Relaxed surfaces of TiRu2Mg2 (I4/mmm)

Miller indices refer to the conventional cell with roughly a = 3.1 Å, c = 16.6 Å. A slab's termination, or an adsorbate's site, needn't be the most stable one. Unless it was free, the lattice is the bulk crystal's, which may come from another functional.

A (001) slab (4 Mg, 4 Ru and 2 Ti atoms, net moment 0.4 μB), relaxed in r2SCAN:
10
Lattice="3.1005 0 0 0 3.1005 0 0 0 29.159" pbc="T T F"
Mg 0 0 7.366
Ru 1.55 1.55 8.941
Ti 0 0 10.402
Ru 1.55 1.55 11.857
Mg 0 0 13.463
Mg 1.55 1.55 15.695
Ru 0 0 17.302
Ti 1.55 1.55 18.757
Ru 0 0 20.218
Mg 1.55 1.55 21.793
